Relaxed structures from a DFT study of the reaction In(CH3)3(g) → In(CH3)2* + CH3* (dissociative adsorption; In(CH3)2 goes to the As atom and CH3 to the Ga atom) at two top atoms that surface each other across a trough (bare Ga and bare As) on clean GaAs(110)

They can include metastable forms and reference structures, such as a clean host or a free molecule. Learned potentials proposed many of the starting structures, and made any amorphous part.

A slab (As30C3Ga30H21In), relaxed in r2SCAN+rVV10 with the first 24 atoms held:
85
Lattice="11.9806 0 0 0 11.2954 0 0 0 27.5" pbc="T T F"
H 0 0.529 6.033
H 3.994 0.529 6.033
H 7.987 0.529 6.033
H 1.997 3.73 6
H 5.99 3.73 6
H 9.984 3.73 6
H 0 6.176 6.033
H 3.994 6.176 6.033
H 7.987 6.176 6.033
H 1.997 9.378 6
H 5.99 9.378 6
H 9.984 9.378 6
As 0 1.412 7.282
As 3.994 1.412 7.282
As 7.987 1.412 7.282
Ga 1.997 2.824 7.282
Ga 5.99 2.824 7.282
Ga 9.984 2.824 7.282
As 0 7.06 7.282
As 3.994 7.06 7.282
As 7.987 7.06 7.282
Ga 1.997 8.472 7.282
Ga 5.99 8.472 7.282
Ga 9.984 8.472 7.282
Ga 0.004 5.577 9.245
Ga 3.989 5.579 9.247
Ga 7.988 5.579 9.247
Ga -0.001 11.214 9.237
Ga 4.001 11.216 9.238
Ga 7.981 11.212 9.233
As 1.996 4.159 9.292
As 5.989 4.166 9.288
As 9.985 4.163 9.288
As 1.999 9.812 9.292
As 5.99 9.798 9.3
As 9.983 9.806 9.297
Ga 5.981 2.731 11.245
Ga 9.99 2.721 11.239
As 0.003 1.301 11.27
As 3.992 1.304 11.269
As 7.983 1.311 11.258
Ga 1.998 2.728 11.254
As 0.01 6.98 11.263
As 3.989 6.978 11.262
As 7.984 6.971 11.267
Ga 2.002 8.407 11.273
Ga 5.986 8.394 11.288
Ga 9.984 8.386 11.272
As 2.011 4.182 13.226
As 5.977 4.221 13.201
As 9.983 4.218 13.185
Ga 7.948 11.141 13.247
Ga 0.018 5.606 13.318
Ga 3.985 5.651 13.346
As 5.976 9.722 13.32
As 2.01 9.811 13.301
As 9.986 9.789 13.297
Ga 0.001 11.216 13.33
Ga 4.04 11.208 13.32
Ga 7.974 5.641 13.354
Ga 2.008 2.378 14.805
Ga 10.122 2.45 14.764
Ga 5.863 2.458 14.796
Ga 2.019 7.948 14.865
Ga 9.955 7.931 14.875
As 7.997 1.363 15.247
Ga 5.968 8.233 15.317
As 0.024 1.171 15.495
As 3.981 1.161 15.495
As 0.002 6.769 15.486
As 3.998 6.763 15.503
As 7.958 6.761 15.491
H 6.357 10.451 16.408
H 10.298 10.037 16.61
C 6.07 9.5 16.879
H 5.131 9.673 17.405
C 9.73 9.895 17.531
In 8.134 0.048 17.585
H 9.309 8.889 17.572
H 6.814 9.11 17.58
H 10.41 10.027 18.373
H 6.023 1.383 18.596
C 6.983 1.126 19.041
H 7.504 2.043 19.318
H 6.821 0.521 19.931

A slab (As30C3Ga30H21In), relaxed in r2SCAN+rVV10 with the first 24 atoms held:
85
Lattice="11.9806 0 0 0 11.2954 0 0 0 27.5" pbc="T T F"
H 0 0.529 6.033
H 3.994 0.529 6.033
H 7.987 0.529 6.033
H 1.997 3.73 6
H 5.99 3.73 6
H 9.984 3.73 6
H 0 6.176 6.033
H 3.994 6.176 6.033
H 7.987 6.176 6.033
H 1.997 9.378 6
H 5.99 9.378 6
H 9.984 9.378 6
As 0 1.412 7.282
As 3.994 1.412 7.282
As 7.987 1.412 7.282
Ga 1.997 2.824 7.282
Ga 5.99 2.824 7.282
Ga 9.984 2.824 7.282
As 0 7.06 7.282
As 3.994 7.06 7.282
As 7.987 7.06 7.282
Ga 1.997 8.472 7.282
Ga 5.99 8.472 7.282
Ga 9.984 8.472 7.282
Ga 3.994 5.575 9.243
Ga 7.99 5.576 9.246
Ga 11.978 5.576 9.246
Ga 0.001 11.218 9.24
Ga 3.993 11.217 9.239
Ga 7.986 11.218 9.24
As 1.995 4.163 9.29
As 5.992 4.163 9.29
As 9.984 4.16 9.292
As 1.997 9.806 9.292
As 5.99 9.806 9.292
As 9.984 9.81 9.293
As 3.993 1.317 11.264
As 7.989 1.311 11.269
As 11.978 1.311 11.268
Ga 1.99 2.734 11.254
Ga 5.997 2.734 11.254
Ga 9.984 2.737 11.26
As 3.993 6.964 11.264
As 7.992 6.97 11.27
As 11.975 6.97 11.27
Ga 1.996 8.382 11.259
Ga 5.991 8.382 11.259
Ga 9.984 8.397 11.268
As 1.991 4.2 13.226
As 5.995 4.2 13.226
As 9.984 4.181 13.246
Ga 3.993 5.62 13.342
Ga 7.995 5.618 13.345
Ga 11.972 5.618 13.345
As 1.991 9.784 13.258
As 5.995 9.785 13.259
As 9.984 9.82 13.279
Ga 0.015 11.228 13.328
Ga 3.993 11.192 13.289
Ga 7.972 11.229 13.328
Ga 1.919 2.406 14.807
Ga 6.069 2.406 14.807
Ga 9.984 2.357 14.812
Ga 9.983 7.983 14.854
Ga 1.986 8.063 14.997
Ga 5.999 8.059 14.993
As 3.993 1.282 15.362
As 7.998 1.155 15.496
As 11.97 1.155 15.496
As 3.993 6.776 15.476
As 7.999 6.786 15.509
As 11.968 6.786 15.509
H 2.216 9.918 16.073
H 5.78 9.912 16.083
C 2.259 9.692 17.148
C 5.728 9.694 17.16
H 2.566 8.668 17.37
H 5.426 8.67 17.384
H 1.287 9.911 17.586
H 6.697 9.919 17.601
In 3.992 10.973 17.696
H 3.102 1.801 19.167
H 4.876 1.777 19.206
C 3.979 1.162 19.266
H 3.95 0.678 20.243
